Relaxed structures from a DFT study of a free-standing 0.42 nm thick (111) film of RuSi (Pm-3m); 5 atomic layers, both faces Si-terminated

They can include metastable forms, forms that only their symmetry keeps from distorting, and reference structures, such as a clean host or a free molecule. Many lattices were held, and may come from another functional.

A film (2 Ru and 3 Si atoms), relaxed in PBEsol:
5
Lattice="4.1235 0 0 2.0618 3.5711 0 0 0 18.4" pbc="T T F"
Si 4.124 2.381 7.617
Ru 0 0 8.394
Si 2.062 1.19 9.2
Ru 4.124 2.381 10.006
Si 0 0 10.783

A film (2 Ru and 3 Si atoms), relaxed in r2SCAN:
5
Lattice="4.1235 0 0 2.0618 3.5711 0 0 0 18.4" pbc="T T F"
Si 4.124 2.381 7.613
Ru 0 0 8.393
Si 2.062 1.19 9.2
Ru 4.124 2.381 10.007
Si 0 0 10.787
